Relaxed crystal structures

Rb4Hf3S14 (C2/c), relaxed in r2SCAN+rVV10:
{"group": "C2/c", "cell": {"a": 21.517, "b": 8.192, "c": 13.322, "beta": 111.12}, "sites": [["Rb", "8f", 0.0638, 0.2417, 0.1458], ["Rb", "8f", 0.2051, 0.3196, 0.6106], ["Hf", "4e", 0, 0.7381, 0.25], ["Hf", "8f", 0.1681, 0.2494, 0.9119], ["S", "8f", 0.0428, 0.344, 0.6017], ["S", "8f", 0.0675, 0.0759, 0.9183], ["S", "8f", 0.0847, 0.4886, 0.8689], ["S", "8f", 0.098, 0.1591, 0.7035], ["S", "8f", 0.1436, 0.0584, 0.3935], ["S", "8f", 0.1702, 0.4759, 0.3313], ["S", "8f", 0.219, 0.2861, 0.1054]]}

Rb2HfS3 (Pnma), relaxed in r2SCAN+rVV10:
{"group": "Pnma", "cell": {"a": 6.792, "b": 12.19, "c": 8.721}, "sites": [["Rb", "8d", 0.2379, 0.0927, 0.0887], ["Hf", "4c", 0.261, 0.25, 0.666], ["S", "4c", 0.2879, 0.25, 0.3993], ["S", "8d", 0.0044, 0.1111, 0.7392]]}

Rb2HfS4 (Pbca), relaxed in r2SCAN+rVV10:
{"group": "Pbca", "cell": {"a": 6.682, "b": 23.463, "c": 9.757}, "sites": [["Rb", "8c", 0.0405, 0.1977, 0.069], ["Rb", "8c", 0.1915, 0.5346, 0.3556], ["Hf", "8c", 0.0333, 0.1317, 0.673], ["S", "8c", 0.0463, 0.1593, 0.4167], ["S", "8c", 0.1308, 0.587, 0.0394], ["S", "8c", 0.1512, 0.5688, 0.6674], ["S", "8c", 0.2323, 0.7033, 0.7708]]}
